Relaxed structures from a DFT study of the etch step (*O)3SiF + HF(g) + H2O(g) → (*O)2SiF2 + *OH + H2O(g) (HF breaking the Si-O back bond, with H2O as the proton's relay) on α-cristobalite SiO2(101) with 4.9 single silanols per nm²

They can include metastable forms and reference structures, such as a clean host or a free molecule. Learned potentials proposed many of the starting structures, and made any amorphous part.

A slab (F2H18O64Si32), relaxed in r2SCAN+rVV10 with the first 40 atoms held:
116
Lattice="12.8567 0 0 -2.0524 12.6918 0 0 0 25" pbc="T T F"
H 7.08 2.814 6
H 3.353 5.987 6
H -0.375 9.16 6
H 8.755 12.333 6
H 1.73 0.184 6.474
H 10.859 3.357 6.474
H 7.132 6.53 6.474
H 3.405 9.703 6.474
O 5.86 1.102 7.332
O 2.133 4.275 7.332
O 11.262 7.448 7.332
O 7.535 10.621 7.332
Si 6.589 2.542 7.355
Si 2.862 5.715 7.355
Si -0.866 8.888 7.355
Si 8.264 12.061 7.355
Si 2.254 0.295 7.843
O 9.267 0.518 7.774
Si 11.383 3.467 7.843
O 5.539 3.691 7.774
Si 7.656 6.64 7.843
O 1.812 6.864 7.774
Si 3.929 9.813 7.843
O 10.941 10.037 7.774
O 0 2.816 7.898
O 9.129 5.989 7.898
O 5.402 9.162 7.898
O 1.675 12.335 7.898
Si 5.232 0.017 8.345
O 2.383 1.84 8.29
Si 1.505 3.19 8.345
O 11.512 5.013 8.29
Si 10.634 6.363 8.345
O 7.785 8.186 8.29
Si 6.907 9.536 8.345
O 4.058 11.358 8.29
O 7.806 2.577 8.414
O 4.078 5.75 8.414
O 0.351 8.923 8.414
O 9.481 12.096 8.414
Si 9.109 1.722 8.849
O 10.408 2.679 8.863
Si 5.377 4.889 8.854
O 6.678 5.848 8.864
Si 1.647 8.066 8.852
O 2.955 9.015 8.866
Si 10.776 11.237 8.852
O -0.774 12.188 8.864
O 5.276 0.641 9.83
O 1.545 3.834 9.822
O 10.672 7.011 9.82
O 6.901 10.158 9.836
O 5.187 4.301 10.347
O 10.538 10.669 10.344
O 8.941 1.158 10.352
O 1.433 7.508 10.357
O 0.133 2.138 11.231
O 9.199 5.357 11.214
O 1.78 11.664 11.249
Si 4.611 0.388 11.275
Si 0.897 3.565 11.268
Si 10.003 6.762 11.26
O 5.492 8.53 11.347
Si 6.285 9.943 11.309
O 3.589 1.598 11.591
O -0.136 4.762 11.608
O 8.995 7.97 11.604
O 5.281 11.157 11.666
Si 9.443 1.394 11.874
Si 5.672 4.498 11.881
Si 1.918 7.702 11.886
Si 11.072 10.844 11.863
O -0.314 10.2 11.987
O 10.905 0.768 12.123
O 7.156 3.908 12.106
O 3.387 7.067 12.098
O 9.564 2.961 12.241
O 5.77 6.067 12.249
O 2.03 9.247 12.331
O -1.644 12.404 12.264
O 5.771 0.426 12.406
Si 12.46 1.106 12.373
O 2.058 3.595 12.394
Si 8.694 4.315 12.354
O 11.168 6.75 12.385
Si 4.928 7.432 12.391
O 7.472 9.968 12.401
Si 1.196 10.64 12.368
O 8.379 0.645 12.829
Si 3.366 2.705 12.753
O 4.64 3.702 12.84
Si -0.379 5.879 12.752
Si 8.774 9.08 12.767
O 10.056 10.063 12.849
Si 5.077 12.328 12.76
O 0.901 6.879 12.86
O -0.168 1.802 13.829
O 8.893 5.015 13.814
O 1.333 11.412 13.777
O 5.004 7.995 13.921
H 0.728 1.738 14.188
O 3.016 1.961 14.155
H 9.774 4.938 14.203
O -0.702 5.165 14.176
O 8.424 8.348 14.172
F 4.921 11.682 14.185
H 3.343 1.059 14.272
H -0.381 4.266 14.309
H 8.728 7.442 14.295
H 5.867 8.215 14.293
H 1.357 10.859 14.592
H 2.038 7.161 14.722
H 3.44 7.812 14.911
O 2.566 7.696 15.329
H 1.895 8.953 15.624
F 1.406 9.793 15.813

A slab (F2H18O64Si32), relaxed in r2SCAN+rVV10 with the first 40 atoms held:
116
Lattice="12.8567 0 0 -2.0524 12.6918 0 0 0 25" pbc="T T F"
H 7.08 2.814 6
H 3.353 5.987 6
H -0.375 9.16 6
H 8.755 12.333 6
H 1.73 0.184 6.474
H 10.859 3.357 6.474
H 7.132 6.53 6.474
H 3.405 9.703 6.474
O 5.86 1.102 7.332
O 2.133 4.275 7.332
O 11.262 7.448 7.332
O 7.535 10.621 7.332
Si 6.589 2.542 7.355
Si 2.862 5.715 7.355
Si -0.866 8.888 7.355
Si 8.264 12.061 7.355
Si 2.254 0.295 7.843
O 9.267 0.518 7.774
Si 11.383 3.467 7.843
O 5.539 3.691 7.774
Si 7.656 6.64 7.843
O 1.812 6.864 7.774
Si 3.929 9.813 7.843
O 10.941 10.037 7.774
O 0 2.816 7.898
O 9.129 5.989 7.898
O 5.402 9.162 7.898
O 1.675 12.335 7.898
Si 5.232 0.017 8.345
O 2.383 1.84 8.29
Si 1.505 3.19 8.345
O 11.512 5.013 8.29
Si 10.634 6.363 8.345
O 7.785 8.186 8.29
Si 6.907 9.536 8.345
O 4.058 11.358 8.29
O 7.806 2.577 8.414
O 4.078 5.75 8.414
O 0.351 8.923 8.414
O 9.481 12.096 8.414
Si 9.109 1.721 8.845
O 10.407 2.679 8.864
Si 5.378 4.891 8.852
O 6.679 5.847 8.864
Si 1.649 8.065 8.856
O 2.953 9.02 8.863
Si 10.777 11.236 8.852
O -0.774 12.19 8.864
O 5.233 0.646 9.834
O 1.529 3.856 9.809
O 10.664 7.019 9.816
O 6.92 10.164 9.831
O 8.947 1.145 10.349
O 10.55 10.661 10.341
O 5.211 4.294 10.35
O 1.452 7.495 10.354
O 9.172 5.396 11.225
Si 4.598 0.416 11.299
O 0.153 2.167 11.252
Si 0.89 3.608 11.262
Si 9.991 6.795 11.258
O 5.484 8.55 11.326
Si 6.292 9.947 11.298
O 1.794 11.683 11.336
O -0.159 4.785 11.607
O 8.991 8.009 11.6
O 5.31 11.192 11.628
O 3.593 1.626 11.663
Si 9.471 1.411 11.856
Si 5.695 4.531 11.877
Si 1.942 7.692 11.889
Si 11.087 10.853 11.859
O -0.309 10.195 12.002
O 10.924 0.782 12.128
O 3.412 7.06 12.088
O 9.581 2.981 12.198
O 7.167 3.916 12.167
O 5.799 6.095 12.224
O -1.622 12.418 12.228
O 2.083 3.681 12.349
O 2.064 9.25 12.286
O 5.8 0.459 12.392
Si 12.487 1.115 12.378
Si 8.717 4.335 12.361
O 11.15 6.78 12.384
Si 4.941 7.458 12.406
O 7.466 9.991 12.404
Si 1.198 10.61 12.409
Si -0.387 5.918 12.746
Si 5.102 12.347 12.722
O 8.388 0.696 12.839
Si 3.353 2.782 12.78
O 0.892 6.897 12.834
Si 8.776 9.115 12.769
O 10.054 10.099 12.85
O 4.692 3.712 12.863
O -0.141 1.775 13.846
O 8.952 4.973 13.839
O 5.066 8.031 13.909
O 1.18 11.222 13.896
H 0.762 1.735 14.194
O 2.933 2.171 14.213
H 6.203 2.769 14.201
H 9.865 4.96 14.163
O -0.768 5.209 14.163
O 8.431 8.394 14.181
F 4.947 11.713 14.156
H 5.942 8.227 14.26
H 1.932 11.655 14.317
H -0.318 4.39 14.396
H 8.809 7.528 14.361
H 7.388 1.847 14.536
H 3.512 1.529 14.666
O 6.538 2.158 14.873
H 5.528 1.112 15.132
F 4.743 0.527 15.273

A slab (F2H18O64Si32), relaxed in r2SCAN+rVV10 with the first 40 atoms held:
116
Lattice="12.8567 0 0 -2.0524 12.6918 0 0 0 25" pbc="T T F"
H 7.08 2.814 6
H 3.353 5.987 6
H -0.375 9.16 6
H 8.755 12.333 6
H 1.73 0.184 6.474
H 10.859 3.357 6.474
H 7.132 6.53 6.474
H 3.405 9.703 6.474
O 5.86 1.102 7.332
O 2.133 4.275 7.332
O 11.262 7.448 7.332
O 7.535 10.621 7.332
Si 6.589 2.542 7.355
Si 2.862 5.715 7.355
Si -0.866 8.888 7.355
Si 8.264 12.061 7.355
Si 2.254 0.295 7.843
O 9.267 0.518 7.774
Si 11.383 3.467 7.843
O 5.539 3.691 7.774
Si 7.656 6.64 7.843
O 1.812 6.864 7.774
Si 3.929 9.813 7.843
O 10.941 10.037 7.774
O 0 2.816 7.898
O 9.129 5.989 7.898
O 5.402 9.162 7.898
O 1.675 12.335 7.898
Si 5.232 0.017 8.345
O 2.383 1.84 8.29
Si 1.505 3.19 8.345
O 11.512 5.013 8.29
Si 10.634 6.363 8.345
O 7.785 8.186 8.29
Si 6.907 9.536 8.345
O 4.058 11.358 8.29
O 7.806 2.577 8.414
O 4.078 5.75 8.414
O 0.351 8.923 8.414
O 9.481 12.096 8.414
Si 9.107 1.721 8.848
Si 1.65 8.068 8.846
O 10.408 2.677 8.863
Si 5.378 4.89 8.852
O 6.678 5.849 8.865
O 2.956 9.018 8.866
Si 10.776 11.235 8.852
O -0.775 12.188 8.864
O 5.283 0.645 9.828
O 1.506 3.825 9.833
O 10.682 7.013 9.817
O 6.914 10.171 9.83
O 8.925 1.146 10.345
O 5.186 4.301 10.344
O 1.459 7.498 10.349
O 10.545 10.642 10.334
O 9.257 5.332 11.224
Si 4.628 0.402 11.279
O 0.168 2.137 11.322
Si 0.912 3.57 11.312
Si 10.035 6.75 11.265
O 5.538 8.518 11.326
Si 6.313 9.941 11.305
O 1.777 11.69 11.252
O 3.621 1.618 11.603
O 9.003 7.937 11.615
O -0.118 4.76 11.696
O 5.293 11.136 11.677
Si 11.098 10.814 11.848
Si 9.464 1.356 11.858
Si 5.71 4.49 11.865
Si 1.975 7.725 11.861
O 7.193 3.886 12.05
O -0.286 10.166 11.961
O 10.919 0.701 12.054
O 3.436 7.075 12.091
O 9.598 2.921 12.237
O 5.824 6.06 12.235
O -1.616 12.372 12.235
Si 8.73 4.275 12.337
O 2.096 9.274 12.28
Si 1.214 10.637 12.35
O 5.793 0.419 12.405
Si 12.458 1.054 12.396
O 2.116 3.629 12.39
O 11.211 6.77 12.376
Si 4.983 7.424 12.377
O 7.505 9.965 12.39
O 8.405 0.618 12.829
Si 3.406 2.727 12.765
O 4.693 3.711 12.848
Si -0.323 5.933 12.785
Si 8.796 9.065 12.763
O 10.091 10.027 12.843
Si 5.093 12.314 12.764
O 0.958 6.933 12.856
O 8.906 4.959 13.809
O 1.339 11.373 13.78
O 12.561 1.637 13.899
O 5.082 7.992 13.906
O 3.069 2.001 14.175
O -0.558 5.252 14.241
O 8.431 8.34 14.173
F 4.929 11.677 14.193
H 3.372 1.093 14.296
H 0.581 1.811 14.26
H 9.716 4.731 14.277
H 8.735 7.434 14.292
H 5.957 8.201 14.259
H 2.229 7.058 14.555
H 1.305 10.788 14.566
H 3.552 7.769 14.918
H -0.347 5.752 15.031
O 2.656 7.574 15.251
H 1.838 8.765 15.506
F 1.226 9.524 15.663

A slab (F2H18O64Si32), relaxed in r2SCAN+rVV10 with the first 40 atoms held:
116
Lattice="12.8567 0 0 -2.0524 12.6918 0 0 0 25" pbc="T T F"
H 7.08 2.814 6
H 3.353 5.987 6
H -0.375 9.16 6
H 8.755 12.333 6
H 1.73 0.184 6.474
H 10.859 3.357 6.474
H 7.132 6.53 6.474
H 3.405 9.703 6.474
O 5.86 1.102 7.332
O 2.133 4.275 7.332
O 11.262 7.448 7.332
O 7.535 10.621 7.332
Si 6.589 2.542 7.355
Si 2.862 5.715 7.355
Si -0.866 8.888 7.355
Si 8.264 12.061 7.355
Si 2.254 0.295 7.843
O 9.267 0.518 7.774
Si 11.383 3.467 7.843
O 5.539 3.691 7.774
Si 7.656 6.64 7.843
O 1.812 6.864 7.774
Si 3.929 9.813 7.843
O 10.941 10.037 7.774
O 0 2.816 7.898
O 9.129 5.989 7.898
O 5.402 9.162 7.898
O 1.675 12.335 7.898
Si 5.232 0.017 8.345
O 2.383 1.84 8.29
Si 1.505 3.19 8.345
O 11.512 5.013 8.29
Si 10.634 6.363 8.345
O 7.785 8.186 8.29
Si 6.907 9.536 8.345
O 4.058 11.358 8.29
O 7.806 2.577 8.414
O 4.078 5.75 8.414
O 0.351 8.923 8.414
O 9.481 12.096 8.414
Si 9.106 1.719 8.844
Si 5.377 4.893 8.849
Si 10.778 11.238 8.849
O 10.405 2.677 8.865
O 6.681 5.847 8.864
Si 1.649 8.066 8.855
O 2.954 9.019 8.864
O -0.773 12.19 8.864
O 5.277 0.638 9.832
O 1.543 3.823 9.829
O 10.646 7.002 9.825
O 6.923 10.168 9.83
O 8.929 1.121 10.337
O 5.182 4.308 10.34
O 10.55 10.671 10.341
O 1.447 7.51 10.358
O 0.104 2.145 11.231
Si 4.624 0.403 11.285
Si 0.896 3.558 11.28
O 9.22 5.393 11.322
Si 10.024 6.8 11.297
O 5.5 8.539 11.32
Si 6.315 9.935 11.302
O 1.808 11.671 11.296
O 3.608 1.612 11.601
O -0.118 4.762 11.632
O 9.024 8.012 11.646
O 5.312 11.161 11.654
Si 9.465 1.367 11.84
Si -1.743 10.852 11.848
Si 5.693 4.508 11.862
Si 1.96 7.681 11.887
O 3.438 7.053 12.049
O -0.279 10.193 11.958
O 10.913 0.713 12.085
O 7.164 3.862 12.051
O 9.586 2.936 12.182
O 5.831 6.072 12.239
O -1.587 12.417 12.238
O 2.083 9.234 12.327
O 5.798 0.435 12.408
Si 12.462 1.086 12.356
O 2.049 3.533 12.414
Si 8.692 4.273 12.352
O 11.217 6.791 12.382
Si 4.971 7.429 12.381
O 7.49 9.974 12.402
Si 1.226 10.606 12.38
Si 5.096 12.322 12.743
O 8.393 0.662 12.845
Si 3.401 2.718 12.776
O 4.66 3.737 12.833
Si -0.347 5.901 12.766
O 0.944 6.871 12.848
Si 8.816 9.132 12.809
O 10.097 10.113 12.856
O -0.219 1.752 13.831
O 8.774 4.774 13.903
O 5.23 7.952 13.899
O 1.352 11.199 13.877
H 1.198 12.133 14.051
O 3.179 1.961 14.186
H 9.631 5.069 14.239
O -0.725 5.209 14.186
H 4.747 8.717 14.223
F 4.952 11.676 14.174
H 0.635 1.639 14.264
O 8.641 8.473 14.27
H -0.33 4.357 14.393
H 7.963 1.844 14.513
H 7.768 8.139 14.496
H 3.921 2.01 14.829
H 7.91 3.339 14.903
O 7.604 2.456 15.169
H 6.179 2.257 15.509
F 5.25 2.089 15.783

A slab (F2H16O63Si32), relaxed in r2SCAN+rVV10 with the first 40 atoms held:
113
Lattice="12.8567 0 0 -2.0524 12.6918 0 0 0 25" pbc="T T F"
H 7.08 2.814 6
H 3.353 5.987 6
H -0.375 9.16 6
H 8.755 12.333 6
H 1.73 0.184 6.474
H 10.859 3.357 6.474
H 7.132 6.53 6.474
H 3.405 9.703 6.474
O 5.86 1.102 7.332
O 2.133 4.275 7.332
O 11.262 7.448 7.332
O 7.535 10.621 7.332
Si 6.589 2.542 7.355
Si 2.862 5.715 7.355
Si -0.866 8.888 7.355
Si 8.264 12.061 7.355
Si 2.254 0.295 7.843
O 9.267 0.518 7.774
Si 11.383 3.467 7.843
O 5.539 3.691 7.774
Si 7.656 6.64 7.843
O 1.812 6.864 7.774
Si 3.929 9.813 7.843
O 10.941 10.037 7.774
O 0 2.816 7.898
O 9.129 5.989 7.898
O 5.402 9.162 7.898
O 1.675 12.335 7.898
Si 5.232 0.017 8.345
O 2.383 1.84 8.29
Si 1.505 3.19 8.345
O 11.512 5.013 8.29
Si 10.634 6.363 8.345
O 7.785 8.186 8.29
Si 6.907 9.536 8.345
O 4.058 11.358 8.29
O 7.806 2.577 8.414
O 4.078 5.75 8.414
O 0.351 8.923 8.414
O 9.481 12.096 8.414
Si 9.106 1.72 8.85
O 10.407 2.672 8.866
Si 5.379 4.893 8.851
O 6.678 5.849 8.86
Si 1.649 8.065 8.854
O 2.951 9.023 8.861
Si 10.779 11.237 8.852
O -0.773 12.191 8.862
O 1.518 3.85 9.814
O 10.647 7.036 9.81
O 6.955 10.15 9.827
O 5.273 0.618 9.85
O 8.904 1.125 10.35
O 5.207 4.299 10.341
O 10.568 10.673 10.347
O 1.451 7.501 10.353
H 5.366 11.967 10.751
O 0.02 2.239 11.236
Si 0.819 3.647 11.248
O 9.064 5.513 11.226
Si 9.934 6.877 11.244
Si 4.561 0.503 11.298
Si 6.224 10.012 11.263
O 5.412 8.62 11.364
O 5.194 11.263 11.387
O 1.723 11.788 11.376
O 3.53 1.734 11.514
O -0.192 4.87 11.549
O 8.974 8.132 11.554
Si 9.398 1.49 11.861
Si 5.658 4.569 11.875
Si 1.907 7.721 11.894
Si 11.043 10.924 11.876
O 9.563 3.081 12.05
O 3.369 7.1 12.146
O -0.348 10.294 12.102
O 10.833 0.832 12.174
O 7.124 3.954 12.171
O 5.766 6.145 12.179
O -1.69 12.5 12.204
Si 8.667 4.397 12.336
O 2.011 9.289 12.269
Si 12.395 1.183 12.375
O 1.968 3.672 12.387
O 11.09 6.836 12.379
Si 4.91 7.496 12.425
O 7.376 10.077 12.396
Si 1.192 10.669 12.418
O 5.676 0.664 12.451
Si 3.308 2.823 12.704
Si -0.444 5.969 12.715
Si 8.699 9.211 12.738
O 4.583 3.809 12.816
O 0.829 6.958 12.834
O 8.313 0.884 12.882
O 9.978 10.2 12.853
Si 6.882 0.515 13.487
O -0.197 1.839 13.841
O 8.949 4.988 13.822
O 5.063 8.026 13.942
O 1.401 11.313 13.898
O 2.961 2.092 14.115
H 9.871 4.974 14.119
O -0.813 5.22 14.116
O 8.353 8.454 14.133
H 0.712 1.778 14.168
F 4.857 11.787 14.156
H -0.377 4.384 14.313
H 8.768 7.605 14.316
H 5.944 8.267 14.251
H 3.585 1.459 14.482
H 1.638 10.72 14.614
F 6.566 1.519 14.662

A slab (F2H16O63Si32), relaxed in r2SCAN+rVV10 with the first 40 atoms held:
113
Lattice="12.8567 0 0 -2.0524 12.6918 0 0 0 25" pbc="T T F"
H 7.08 2.814 6
H 3.353 5.987 6
H -0.375 9.16 6
H 8.755 12.333 6
H 1.73 0.184 6.474
H 10.859 3.357 6.474
H 7.132 6.53 6.474
H 3.405 9.703 6.474
O 5.86 1.102 7.332
O 2.133 4.275 7.332
O 11.262 7.448 7.332
O 7.535 10.621 7.332
Si 6.589 2.542 7.355
Si 2.862 5.715 7.355
Si -0.866 8.888 7.355
Si 8.264 12.061 7.355
Si 2.254 0.295 7.843
O 9.267 0.518 7.774
Si 11.383 3.467 7.843
O 5.539 3.691 7.774
Si 7.656 6.64 7.843
O 1.812 6.864 7.774
Si 3.929 9.813 7.843
O 10.941 10.037 7.774
O 0 2.816 7.898
O 9.129 5.989 7.898
O 5.402 9.162 7.898
O 1.675 12.335 7.898
Si 5.232 0.017 8.345
O 2.383 1.84 8.29
Si 1.505 3.19 8.345
O 11.512 5.013 8.29
Si 10.634 6.363 8.345
O 7.785 8.186 8.29
Si 6.907 9.536 8.345
O 4.058 11.358 8.29
O 7.806 2.577 8.414
O 4.078 5.75 8.414
O 0.351 8.923 8.414
O 9.481 12.096 8.414
Si 10.779 11.239 8.85
Si 9.106 1.719 8.851
O 10.406 2.677 8.861
Si 5.378 4.891 8.854
O 6.679 5.846 8.862
Si 1.649 8.065 8.853
O 2.953 9.025 8.873
O -0.771 12.19 8.864
O 5.256 0.641 9.836
O 1.526 3.843 9.817
O 10.648 7.014 9.821
O 6.912 10.148 9.833
O 8.931 1.141 10.348
O 5.188 4.299 10.346
O 10.58 10.669 10.346
O 1.444 7.5 10.352
O 0.055 2.189 11.224
O 9.112 5.432 11.24
Si 4.588 0.446 11.284
Si 0.84 3.603 11.251
Si 9.958 6.813 11.262
O 5.587 8.365 11.274
Si 6.228 9.859 11.269
O 1.879 11.656 11.343
O 3.459 1.577 11.541
H 4.156 10.594 11.474
O -0.176 4.813 11.575
O 8.984 8.055 11.592
O 5.05 10.94 11.563
Si 9.426 1.423 11.861
Si 5.663 4.443 11.89
Si 1.937 7.668 11.886
Si 11.071 10.898 11.871
O 10.869 0.767 12.15
O 9.592 3.005 12.143
O 7.149 3.842 12.102
O 3.407 7.042 12.074
O -0.304 10.281 12.067
O -1.649 12.465 12.234
Si 8.675 4.321 12.342
O 5.757 5.983 12.341
O 2.068 9.234 12.294
O 5.693 0.647 12.437
Si 12.419 1.145 12.371
O 2.002 3.619 12.381
O 11.124 6.789 12.388
Si 4.954 7.379 12.404
O 7.399 10.027 12.371
Si 1.232 10.612 12.41
Si 3.289 2.697 12.71
Si -0.414 5.92 12.736
Si 8.724 9.173 12.741
O 4.614 3.614 12.8
O 0.87 6.905 12.833
O 10.014 10.151 12.839
O 8.356 0.742 12.856
Si 6.902 0.554 13.478
O -0.193 1.826 13.83
O 8.878 4.946 13.829
O 5.041 8.06 13.867
O 1.376 11.264 13.897
O 2.903 1.977 14.12
O -0.762 5.187 14.146
H 0.716 1.777 14.161
H 9.776 4.902 14.184
H 5.912 8.279 14.217
O 8.375 8.459 14.158
H -0.37 4.323 14.312
F 4.751 11.893 14.276
H 3.348 1.157 14.355
H 8.782 7.612 14.358
F 6.661 1.684 14.55
H 2.069 10.911 14.461

A slab (F2H16O63Si32), relaxed in r2SCAN+rVV10 with the first 40 atoms held:
113
Lattice="12.8567 0 0 -2.0524 12.6918 0 0 0 25" pbc="T T F"
H 7.08 2.814 6
H 3.353 5.987 6
H -0.375 9.16 6
H 8.755 12.333 6
H 1.73 0.184 6.474
H 10.859 3.357 6.474
H 7.132 6.53 6.474
H 3.405 9.703 6.474
O 5.86 1.102 7.332
O 2.133 4.275 7.332
O 11.262 7.448 7.332
O 7.535 10.621 7.332
Si 6.589 2.542 7.355
Si 2.862 5.715 7.355
Si -0.866 8.888 7.355
Si 8.264 12.061 7.355
Si 2.254 0.295 7.843
O 9.267 0.518 7.774
Si 11.383 3.467 7.843
O 5.539 3.691 7.774
Si 7.656 6.64 7.843
O 1.812 6.864 7.774
Si 3.929 9.813 7.843
O 10.941 10.037 7.774
O 0 2.816 7.898
O 9.129 5.989 7.898
O 5.402 9.162 7.898
O 1.675 12.335 7.898
Si 5.232 0.017 8.345
O 2.383 1.84 8.29
Si 1.505 3.19 8.345
O 11.512 5.013 8.29
Si 10.634 6.363 8.345
O 7.785 8.186 8.29
Si 6.907 9.536 8.345
O 4.058 11.358 8.29
O 7.806 2.577 8.414
O 4.078 5.75 8.414
O 0.351 8.923 8.414
O 9.481 12.096 8.414
Si 10.777 11.238 8.849
Si 9.107 1.719 8.85
O 10.407 2.677 8.861
Si 5.378 4.891 8.856
O 6.681 5.844 8.862
Si 1.649 8.066 8.852
O 2.954 9.018 8.866
O -0.772 12.189 8.866
O 5.261 0.635 9.838
O 1.532 3.836 9.82
O 10.667 7.013 9.819
O 6.898 10.169 9.829
O 10.558 10.665 10.341
O 8.937 1.146 10.351
O 5.193 4.312 10.356
O 1.435 7.513 10.356
O 0.09 2.153 11.227
O 9.136 5.414 11.22
O 5.663 8.302 11.243
Si 4.596 0.42 11.282
Si 0.86 3.577 11.257
Si 9.984 6.793 11.258
Si 6.251 9.82 11.264
O 1.837 11.659 11.345
O 3.482 1.567 11.539
O -0.17 4.773 11.589
O 9.003 8.024 11.591
O 5.042 10.865 11.556
Si 9.443 1.427 11.86
Si 5.673 4.432 11.9
Si 1.94 7.667 11.886
Si 11.064 10.866 11.864
O 3.423 7.059 12.04
O -0.32 10.221 12.032
O 10.881 0.76 12.147
O 9.618 3.008 12.149
O 7.166 3.839 12.098
O -1.645 12.428 12.245
Si 8.692 4.319 12.333
O 2.038 9.22 12.347
H 4.483 10.604 12.297
O 5.709 0.604 12.434
Si 12.437 1.117 12.372
O 2.023 3.603 12.385
O 5.749 5.961 12.394
O 11.147 6.765 12.386
Si 4.97 7.371 12.38
O 7.417 9.975 12.378
Si 1.205 10.603 12.393
Si 3.307 2.675 12.714
Si -0.394 5.892 12.74
O 4.637 3.586 12.809
O 0.898 6.865 12.831
Si 8.741 9.127 12.751
O 10.021 10.118 12.847
O 8.366 0.774 12.866
Si 6.917 0.529 13.474
O -0.176 1.798 13.832
O 8.892 4.966 13.814
O 5.038 8.123 13.815
O 1.357 11.333 13.846
O 2.923 1.944 14.119
H 0.738 1.763 14.153
H 9.789 4.913 14.172
O -0.747 5.173 14.157
H 5.907 8.296 14.194
O 8.411 8.398 14.166
F 4.825 11.821 14.199
H 3.346 1.101 14.317
H -0.363 4.306 14.325
H 8.747 7.507 14.307
F 6.64 1.599 14.594
H 1.312 10.784 14.633

A slab (F2H16O63Si32), relaxed in r2SCAN+rVV10 with the first 40 atoms held:
113
Lattice="12.8567 0 0 -2.0524 12.6918 0 0 0 25" pbc="T T F"
H 7.08 2.814 6
H 3.353 5.987 6
H -0.375 9.16 6
H 8.755 12.333 6
H 1.73 0.184 6.474
H 10.859 3.357 6.474
H 7.132 6.53 6.474
H 3.405 9.703 6.474
O 5.86 1.102 7.332
O 2.133 4.275 7.332
O 11.262 7.448 7.332
O 7.535 10.621 7.332
Si 6.589 2.542 7.355
Si 2.862 5.715 7.355
Si -0.866 8.888 7.355
Si 8.264 12.061 7.355
Si 2.254 0.295 7.843
O 9.267 0.518 7.774
Si 11.383 3.467 7.843
O 5.539 3.691 7.774
Si 7.656 6.64 7.843
O 1.812 6.864 7.774
Si 3.929 9.813 7.843
O 10.941 10.037 7.774
O 0 2.816 7.898
O 9.129 5.989 7.898
O 5.402 9.162 7.898
O 1.675 12.335 7.898
Si 5.232 0.017 8.345
O 2.383 1.84 8.29
Si 1.505 3.19 8.345
O 11.512 5.013 8.29
Si 10.634 6.363 8.345
O 7.785 8.186 8.29
Si 6.907 9.536 8.345
O 4.058 11.358 8.29
O 7.806 2.577 8.414
O 4.078 5.75 8.414
O 0.351 8.923 8.414
O 9.481 12.096 8.414
Si 9.106 1.72 8.85
O 10.407 2.672 8.866
Si 5.379 4.893 8.851
O 6.678 5.849 8.86
Si 1.649 8.065 8.854
O 2.951 9.023 8.861
Si 10.779 11.237 8.851
O -0.773 12.191 8.862
O 1.519 3.852 9.813
O 10.647 7.035 9.811
O 6.955 10.15 9.827
O 5.27 0.619 9.85
O 8.905 1.123 10.349
O 5.207 4.298 10.34
O 10.567 10.673 10.347
O 1.451 7.5 10.353
H 5.374 11.976 10.758
O 0.018 2.243 11.234
Si 0.818 3.649 11.246
O 9.06 5.519 11.231
Si 9.935 6.879 11.245
Si 4.562 0.507 11.299
Si 6.224 10.016 11.264
O 5.41 8.626 11.367
O 5.196 11.268 11.388
O 1.724 11.793 11.382
O 3.531 1.739 11.515
O -0.191 4.874 11.545
O 8.979 8.139 11.555
Si 9.4 1.492 11.86
Si 5.659 4.572 11.874
Si 1.907 7.723 11.893
Si 11.045 10.927 11.874
O 9.565 3.084 12.04
O 3.37 7.101 12.146
O -0.348 10.295 12.1
O 10.834 0.835 12.175
O 7.124 3.954 12.171
O 5.769 6.148 12.172
O -1.687 12.504 12.199
Si 8.667 4.397 12.335
O 2.011 9.29 12.266
O 5.679 0.672 12.449
Si 12.396 1.185 12.373
O 1.966 3.674 12.386
O 11.089 6.836 12.381
Si 4.911 7.498 12.425
O 7.377 10.08 12.396
Si 1.192 10.67 12.42
Si 3.309 2.829 12.704
Si -0.443 5.969 12.715
Si 8.701 9.218 12.738
O 4.583 3.817 12.816
O 0.83 6.96 12.834
O 8.315 0.89 12.883
O 9.979 10.206 12.855
Si 6.882 0.527 13.489
O -0.193 1.841 13.839
O 8.951 4.976 13.826
O 5.066 8.021 13.944
O 1.398 11.311 13.9
O 2.963 2.101 14.117
H 9.873 4.963 14.12
O -0.807 5.217 14.114
O 8.355 8.461 14.133
H 0.715 1.78 14.166
F 4.856 11.803 14.165
H -0.374 4.378 14.304
H 8.79 7.625 14.328
H 5.948 8.255 14.254
H 3.604 1.499 14.504
H 1.593 10.714 14.625
F 6.564 1.538 14.657
